Relaxed structures from a DFT study of the Σ17 (334)[1-10] symmetric tilt grain boundary in CsCl-type IrAl

They can include metastable forms and reference structures, such as a clean host or a free molecule. Learned potentials proposed many of the starting structures, and made any amorphous part.

One form of the boundary (48 Al and 48 Ir atoms), relaxed in r2SCAN:
96
Lattice="4.2336 0 0 0 12.3429 0 0 0 25.5953" pbc="T T T"
Al 0 3.596 0.277
Ir 2.117 9.804 0.271
Ir 0 6.153 0.794
Al 2.117 12.33 0.779
Ir 2.117 2.516 1.307
Al 0 8.712 1.297
Al 2.117 5.058 1.843
Ir 0 11.231 1.811
Al 0 1.406 2.286
Ir 2.117 7.628 2.267
Ir 0 3.948 2.83
Al 2.117 10.16 2.885
Ir 2.117 0.318 3.318
Al 0 6.502 3.343
Ir 0 9.052 3.832
Al 2.117 2.89 3.982
Ir 2.117 5.382 4.344
Al 0 11.547 4.498
Ir 0 1.769 4.787
Al 2.117 7.924 4.793
Al 0 4.35 5.411
Ir 2.117 10.483 5.417
Al 2.117 0.709 5.848
Ir 0 6.827 5.827
Al 0 9.538 7.008
Al 0 2.33 7.134
Al 2.117 5.703 7.122
Ir 2.117 8.26 7.181
Ir 0 12.069 7.165
Ir 2.117 3.301 8.113
Al 2.117 0.688 8.486
Ir 0 6.982 8.572
Al 0 4.495 8.859
Ir 2.117 10.502 8.933
Ir 0 1.774 9.539
Al 2.117 7.993 9.588
Al 0 11.557 9.829
Ir 2.117 5.474 10.04
Al 2.117 2.91 10.529
Ir 0 9.09 10.57
Ir 2.117 0.351 11.024
Al 0 6.539 11.027
Ir 0 3.988 11.532
Al 2.117 10.193 11.485
Al 0 1.44 12.054
Ir 2.117 7.645 12.107
Al 2.117 5.094 12.531
Ir 0 11.275 12.544
Ir 2.117 2.539 13.069
Al 0 8.747 13.075
Al 2.117 0.013 13.577
Ir 0 6.189 13.591
Al 0 3.631 14.095
Ir 2.117 9.827 14.105
Ir 0 1.112 14.609
Al 2.117 7.285 14.641
Ir 2.117 4.715 15.065
Al 0 10.937 15.083
Ir 0 8.395 15.628
Al 2.117 2.183 15.683
Al 0 5.841 16.141
Ir 2.117 12.025 16.116
Ir 0 3.291 16.63
Al 2.117 9.453 16.78
Ir 2.117 6.961 17.141
Al 0 0.796 17.296
Al 2.117 4.419 17.591
Ir 0 10.574 17.585
Ir 2.117 1.86 18.214
Al 0 7.993 18.209
Ir 0 5.515 18.625
Al 2.117 11.634 18.645
Al 0 2.805 19.805
Al 2.117 6.64 19.92
Al 0 10.013 19.931
Ir 0 0.274 19.963
Ir 2.117 4.082 19.979
Ir 2.117 9.042 20.91
Al 2.117 11.655 21.284
Ir 0 5.361 21.37
Ir 2.117 1.841 21.731
Al 0 7.848 21.657
Ir 0 10.569 22.337
Al 2.117 4.349 22.386
Al 0 0.786 22.627
Ir 2.117 6.869 22.838
Al 2.117 9.433 23.326
Ir 0 3.253 23.367
Al 0 5.804 23.825
Ir 2.117 11.992 23.821
Al 2.117 2.15 24.283
Ir 0 8.355 24.33
Ir 2.117 4.698 24.904
Al 0 10.903 24.852
Ir 0 1.068 25.342
Al 2.117 7.249 25.329

One form of the boundary (94 Al and 94 Ir atoms), relaxed in r2SCAN:
188
Lattice="8.4672 0 0 0 12.3429 0 0 0 25.0993" pbc="T T T"
Al 1.055 1.789 0.386
Al 5.286 1.784 0.441
Ir 3.171 7.983 0.423
Ir 7.404 7.986 0.401
Al 3.169 10.529 0.85
Ir 1.053 4.328 0.92
Ir 5.288 4.333 0.882
Al 7.407 10.53 0.916
Ir 3.159 0.699 1.423
Ir 7.416 0.707 1.425
Al 1.048 6.891 1.431
Al 5.294 6.887 1.429
Al 3.16 3.223 1.934
Al 7.415 3.229 1.938
Ir 1.056 9.45 1.904
Ir 5.286 9.443 1.908
Ir 3.15 5.778 2.422
Ir 7.425 5.782 2.424
Al 1.036 11.982 2.48
Al 5.308 11.966 2.468
Ir 5.289 2.12 2.952
Ir 1.052 2.151 2.975
Al 3.171 8.32 2.991
Al 7.402 8.341 2.993
Al 5.288 4.662 3.338
Ir 3.168 10.866 3.368
Ir 7.408 10.874 3.467
Al 1.05 4.705 3.629
Ir 5.289 7.235 3.909
Ir 1.05 7.22 3.953
Al 3.168 1.068 4.1
Al 7.408 1.063 4.109
Ir 3.164 3.579 4.453
Ir 7.408 3.591 4.459
Al 1.026 9.743 4.478
Al 5.321 9.722 4.48
Al 3.071 6.158 5.047
Al 7.479 6.206 5.04
Ir 1.011 12.336 5.037
Ir 5.333 12.315 5.009
Ir 3.166 8.614 5.502
Ir 7.417 8.662 5.546
Al 1.057 2.546 5.558
Al 5.288 2.466 5.55
Ir 5.282 5.097 5.692
Al 3.171 11.217 5.737
Al 7.41 11.309 6.751
Ir 3.182 1.394 6.916
Ir 7.415 1.528 6.929
Al 3.134 4.105 6.904
Al 7.458 4.164 6.9
Al 1.07 7.522 6.908
Al 5.285 7.587 6.927
Ir 1.159 10.14 6.925
Ir 5.189 10.158 6.914
Ir 1.067 5.1 7.943
Al 3.179 11.266 8.099
Ir 5.302 5.116 8.157
Al 1.065 2.515 8.275
Al 5.296 2.496 8.278
Ir 7.409 8.748 8.326
Ir 3.185 8.694 8.377
Ir 1.022 0.012 8.813
Ir 5.337 0.002 8.818
Al 3.149 6.24 8.777
Al 7.447 6.292 8.751
Ir 3.186 3.594 9.399
Ir 7.41 3.601 9.394
Al 1.028 9.784 9.374
Al 5.331 9.77 9.369
Al 3.175 1.092 9.741
Al 7.416 1.08 9.729
Ir 1.058 7.288 9.907
Ir 5.302 7.271 9.943
Al 1.06 4.72 10.381
Ir 7.414 10.9 10.4
Al 5.299 4.7 10.511
Ir 3.178 10.897 10.477
Ir 1.062 2.17 10.879
Ir 5.297 2.162 10.878
Al 3.184 8.349 10.866
Al 7.409 8.369 10.871
Ir 3.167 5.809 11.431
Ir 7.426 5.811 11.426
Al 1.043 12.005 11.367
Al 5.316 11.999 11.37
Al 3.172 3.252 11.916
Al 7.421 3.254 11.912
Ir 1.069 9.467 11.945
Ir 5.29 9.471 11.947
Ir 3.173 0.73 12.42
Ir 7.419 0.735 12.41
Al 1.052 6.919 12.421
Al 5.308 6.921 12.429
Al 7.412 10.553 12.935
Ir 1.063 4.357 12.95
Ir 5.296 4.36 12.973
Al 3.181 10.559 12.991
Al 5.298 1.814 13.4
Ir 3.179 8.009 13.432
Al 1.06 1.813 13.466
Ir 7.414 8.015 13.47
Al 3.173 5.456 13.979
Al 7.42 5.452 13.981
Ir 1.051 11.636 13.975
Ir 5.308 11.644 13.973
Ir 3.181 2.9 14.457
Ir 7.411 2.893 14.453
Al 1.052 9.114 14.488
Al 5.307 9.12 14.483
Al 3.16 0.377 15.018
Al 7.432 0.361 15.029
Ir 1.043 6.561 14.973
Ir 5.317 6.565 14.972
Al 1.065 4.001 15.543
Al 5.296 4.023 15.541
Ir 3.178 10.223 15.501
Ir 7.415 10.192 15.525
Ir 5.299 1.477 15.917
Al 3.179 7.681 15.887
Ir 1.059 1.469 16.017
Al 7.417 7.638 16.178
Ir 3.178 5.108 16.459
Ir 7.417 5.123 16.503
Al 1.059 11.28 16.658
Al 5.299 11.275 16.65
Al 3.146 2.621 17.03
Al 7.441 2.6 17.028
Ir 1.059 8.752 17.009
Ir 5.303 8.764 17.002
Ir 3.135 0.028 17.559
Ir 7.457 0.007 17.587
Al 0.988 6.137 17.59
Al 5.396 6.185 17.597
Ir 1.05 3.681 18.096
Ir 5.301 3.729 18.052
Al 7.41 9.797 18.108
Al 3.179 9.877 18.1
Ir 3.185 7.246 18.241
Al 5.296 1.126 18.287
Al 1.057 1.034 19.301
Al 1.009 8.179 19.449
Ir 3.278 2.185 19.464
Ir 7.309 2.203 19.475
Al 3.182 4.756 19.477
Al 7.397 4.821 19.458
Al 5.333 8.238 19.454
Ir 1.052 10.815 19.478
Ir 5.285 10.949 19.466
Ir 7.401 7.243 20.493
Al 5.289 1.076 20.648
Ir 3.165 7.227 20.706
Al 3.171 9.847 20.827
Al 7.403 9.828 20.825
Ir 1.058 3.595 20.876
Ir 5.282 3.649 20.927
Al 1.02 6.051 21.301
Al 5.318 6.103 21.327
Ir 3.13 12.341 21.368
Ir 7.445 12.331 21.362
Al 3.136 2.573 21.918
Al 7.439 2.559 21.923
Ir 1.057 8.742 21.944
Ir 5.281 8.749 21.949
Al 1.051 11.263 22.278
Al 5.292 11.251 22.291
Ir 3.166 5.072 22.492
Ir 7.409 5.054 22.457
Ir 1.053 1.443 22.949
Al 7.407 7.623 22.931
Ir 5.289 1.446 23.026
Al 3.168 7.643 23.061
Al 1.058 3.974 23.42
Al 5.283 3.994 23.416
Ir 3.17 10.181 23.428
Ir 7.405 10.173 23.429
Al 3.152 0.344 23.92
Al 7.424 0.338 23.916
Ir 1.041 6.532 23.975
Ir 5.3 6.534 23.98
Ir 3.177 2.871 24.496
Ir 7.398 2.876 24.495
Al 1.046 9.089 24.462
Al 5.296 9.091 24.466
Al 3.159 5.422 24.978
Al 7.416 5.424 24.97
Ir 1.048 11.608 24.96
Ir 5.294 11.612 24.97

One form of the boundary (48 Al and 48 Ir atoms), relaxed in r2SCAN:
96
Lattice="4.2336 0 0 0 12.3429 0 0 0 25.5669" pbc="T T T"
Al 1.058 1.963 0.304
Ir 3.175 8.161 0.255
Ir 1.058 4.495 0.721
Al 3.175 10.685 0.758
Ir 3.175 0.871 1.314
Al 1.058 7.063 1.268
Al 3.175 3.403 1.78
Ir 1.058 9.603 1.792
Ir 3.175 5.969 2.227
Al 1.058 12.131 2.363
Ir 1.058 2.297 2.843
Al 3.175 8.486 2.867
Al 1.058 4.848 3.214
Ir 3.175 11.024 3.31
Ir 1.058 7.393 3.78
Al 3.175 1.262 4.009
Ir 3.175 3.758 4.277
Al 1.058 9.861 4.403
Ir 1.058 0.128 4.914
Al 3.175 6.327 4.9
Ir 3.175 8.767 5.418
Al 1.058 2.603 5.48
Ir 1.058 5.216 5.616
Al 3.175 11.371 5.755
Al 3.175 3.97 6.859
Al 1.058 7.549 6.863
Ir 1.058 10.157 6.916
Ir 3.175 1.229 7.249
Ir 1.058 4.876 8.115
Al 3.175 11.081 8.144
Al 1.058 2.31 8.329
Ir 3.175 8.526 8.335
Al 3.175 6.059 8.833
Ir 1.058 12.183 9.008
Al 1.058 9.591 9.411
Ir 3.175 3.441 9.485
Al 3.175 0.952 9.893
Ir 1.058 7.094 9.956
Al 1.058 4.522 10.53
Ir 3.175 10.725 10.56
Al 3.175 8.19 10.905
Ir 1.058 1.996 10.993
Ir 3.175 5.655 11.497
Al 1.058 11.826 11.516
Al 3.175 3.093 12.006
Ir 1.058 9.292 12.014
Ir 3.175 0.566 12.548
Al 1.058 6.75 12.48
Ir 1.058 4.182 13.038
Al 3.175 10.38 13.087
Al 1.058 1.658 13.542
Ir 3.175 7.848 13.504
Al 3.175 5.28 14.052
Ir 1.058 11.472 14.098
Ir 3.175 2.74 14.575
Al 1.058 8.94 14.564
Ir 1.058 6.374 15.011
Al 3.175 0.212 15.146
Ir 3.175 10.046 15.626
Al 1.058 3.857 15.65
Al 3.175 7.495 15.998
Ir 1.058 1.319 16.094
Ir 3.175 4.95 16.564
Al 1.058 11.081 16.792
Ir 1.058 8.585 17.06
Al 3.175 2.482 17.186
Al 1.058 6.016 17.684
Ir 3.175 12.215 17.697
Ir 1.058 3.576 18.202
Al 3.175 9.74 18.263
Ir 3.175 7.127 18.399
Al 1.058 0.972 18.539
Al 3.175 4.794 19.646
Al 1.058 8.373 19.642
Ir 3.175 2.186 19.7
Ir 1.058 11.114 20.032
Al 1.058 1.262 20.927
Ir 3.175 7.466 20.899
Ir 1.058 3.817 21.119
Al 3.175 10.033 21.113
Al 1.058 6.284 21.616
Ir 3.175 0.16 21.792
Al 3.175 2.752 22.194
Ir 1.058 8.902 22.269
Ir 3.175 5.249 22.739
Al 1.058 11.391 22.676
Ir 1.058 1.618 23.344
Al 3.175 7.821 23.314
Al 1.058 4.153 23.689
Ir 3.175 10.347 23.776
Al 3.175 0.517 24.3
Ir 1.058 6.688 24.281
Ir 3.175 3.051 24.797
Al 1.058 9.25 24.79
Al 3.175 5.593 25.264
Ir 1.058 11.777 25.331

One form of the boundary (48 Al and 48 Ir atoms), relaxed in r2SCAN:
96
Lattice="4.2336 0 0 0 12.3429 0 0 0 25.6886" pbc="T T T"
Al 2.117 5.061 0.067
Ir 2.117 7.59 0.392
Al 0 1.426 0.521
Al 2.117 10.149 0.885
Ir 0 3.956 1.121
Ir 2.117 0.349 1.506
Al 0 6.477 1.509
Ir 0 9.028 1.811
Al 2.117 2.876 2.195
Al 0 11.6 2.501
Ir 2.117 5.396 2.62
Al 2.117 7.929 2.923
Ir 0 1.758 3.108
Ir 2.117 10.494 3.389
Al 0 4.344 3.78
Ir 0 6.888 3.994
Al 2.117 0.596 4.153
Al 0 9.384 4.205
Ir 2.117 3.287 4.75
Ir 0 11.771 5.101
Al 2.117 5.851 5.4
Ir 2.117 8.416 5.376
Al 0 1.988 5.689
Ir 2.117 1 6.602
Al 0 9.57 6.588
Ir 0 6.955 6.765
Al 0 4.454 6.973
Ir 2.117 10.638 7.383
Al 2.117 8.008 7.835
Al 0 12.211 7.768
Ir 2.117 5.398 8.111
Al 2.117 2.779 8.398
Ir 0 9.059 8.938
Al 0 6.522 9.237
Ir 2.117 0.31 9.286
Ir 0 3.951 9.56
Al 2.117 10.19 9.832
Al 0 1.437 10.113
Ir 2.117 7.634 10.372
Al 2.117 5.08 10.65
Ir 0 11.23 10.863
Ir 2.117 2.565 11.157
Al 0 8.723 11.422
Al 2.117 0.003 11.782
Ir 0 6.195 11.8
Al 0 3.659 12.128
Ir 2.117 9.8 12.424
Ir 0 1.119 12.746
Al 2.117 7.282 12.911
Ir 2.117 4.753 13.236
Al 0 10.917 13.365
Al 2.117 2.194 13.73
Ir 0 8.387 13.966
Ir 2.117 11.994 14.35
Al 0 5.866 14.354
Ir 0 3.315 14.655
Al 2.117 9.466 15.039
Al 0 0.743 15.346
Ir 2.117 6.947 15.464
Al 2.117 4.414 15.767
Ir 0 10.585 15.952
Ir 2.117 1.849 16.233
Al 0 7.999 16.625
Ir 0 5.455 16.839
Al 0 2.959 17.049
Al 2.117 11.747 16.997
Ir 2.117 9.056 17.594
Ir 0 0.571 17.946
Ir 2.117 3.927 18.221
Al 2.117 6.492 18.245
Al 0 10.355 18.533
Al 0 2.773 19.432
Ir 2.117 11.343 19.446
Ir 0 5.388 19.609
Al 0 7.889 19.817
Ir 2.117 1.705 20.227
Al 0 0.132 20.612
Al 2.117 4.335 20.679
Ir 2.117 6.945 20.955
Al 2.117 9.564 21.242
Ir 0 3.284 21.782
Al 0 5.821 22.081
Ir 2.117 12.033 22.13
Ir 0 8.392 22.404
Al 2.117 2.153 22.676
Al 0 10.906 22.957
Ir 2.117 4.709 23.217
Al 2.117 7.263 23.495
Ir 0 1.113 23.708
Ir 2.117 9.778 24.001
Al 0 3.62 24.266
Ir 0 6.148 24.644
Al 2.117 12.34 24.627
Al 0 8.684 24.973
Ir 2.117 2.543 25.268
Ir 0 11.224 25.591

The cleaved cell (48 Al and 48 Ir atoms), relaxed in r2SCAN:
96
Lattice="4.2336 0 0 0 12.3429 0 0 0 38.5953" pbc="T T F"
Al 0.001 2.215 7.132
Ir 2.118 8.217 7.223
Al 2.118 5.73 7.497
Ir 0.001 12.015 7.699
Al 0.001 9.417 7.914
Ir 2.118 3.246 8.102
Al 2.118 0.705 8.419
Ir 0.001 6.847 8.574
Al 0.001 4.384 8.883
Ir 2.118 10.517 9.075
Al 2.118 7.987 9.59
Ir 0.001 1.824 9.659
Ir 2.118 5.442 10.118
Al 0.001 11.618 10.083
Al 2.118 2.909 10.577
Ir 0.001 9.094 10.638
Ir 2.118 0.376 11.129
Al 0.001 6.546 11.063
Ir 0.001 4.011 11.625
Al 2.118 10.19 11.589
Al 0.001 1.465 12.151
Ir 2.118 7.646 12.159
Al 2.118 5.101 12.621
Ir 0.001 11.279 12.665
Ir 2.118 2.558 13.156
Al 0.001 8.742 13.163
Al 2.118 0.03 13.669
Ir 0.001 6.201 13.665
Al 0.001 3.644 14.179
Ir 2.118 9.833 14.194
Ir 0.001 1.125 14.702
Al 2.118 7.296 14.716
Ir 2.118 4.73 15.151
Al 0.001 10.944 15.186
Ir 0.001 8.403 15.713
Al 2.118 2.196 15.77
Al 0.001 5.854 16.222
Ir 2.118 12.036 16.208
Ir 0.001 3.305 16.715
Al 2.118 9.46 16.871
Ir 2.118 6.969 17.225
Al 0.001 0.81 17.388
Al 2.118 4.429 17.679
Ir 0.001 10.586 17.675
Ir 2.118 1.871 18.302
Al 0.001 8 18.299
Ir 0.001 5.521 18.707
Al 2.118 11.643 18.736
Al 0.001 2.818 19.918
Al 2.118 6.649 20.01
Al 0.001 10.025 20.017
Ir 0.001 0.291 20.052
Ir 2.118 4.091 20.067
Ir 2.118 9.053 20.984
Al 2.118 11.669 21.371
Ir 0.001 5.372 21.454
Al 0.001 7.862 21.748
Ir 2.118 1.856 21.821
Ir 0.001 10.583 22.416
Al 2.118 4.365 22.475
Al 0.001 0.799 22.723
Ir 2.118 6.885 22.922
Al 2.118 9.442 23.404
Ir 0.001 3.267 23.453
Al 0.001 5.819 23.909
Ir 2.118 12.003 23.9
Al 2.118 2.164 24.376
Ir 0.001 8.369 24.41
Al 0.001 10.913 24.936
Ir 2.118 4.714 24.988
Ir 0.001 1.083 25.427
Al 2.118 7.264 25.431
Ir 2.118 9.808 25.934
Al 0.001 3.61 25.961
Al 2.118 -0.001 26.444
Ir 0.001 6.172 26.456
Ir 2.118 2.529 26.975
Al 0.001 8.716 27.005
Al 2.118 5.069 27.548
Ir 0.001 11.247 27.47
Al 0.001 1.434 28.009
Ir 2.118 7.622 27.965
Ir 0.001 3.964 28.483
Al 2.118 10.144 28.511
Ir 2.118 0.346 28.939
Al 0.001 6.512 29.011
Ir 0.001 9.045 29.523
Al 2.118 2.907 29.699
Ir 2.118 5.373 30.031
Al 0.001 11.575 30.174
Ir 0.001 1.771 30.493
Al 2.118 7.943 30.685
Ir 2.118 10.537 30.901
Al 0.001 4.254 31.098
Ir 0.001 6.749 31.377
Al 2.118 0.744 31.464
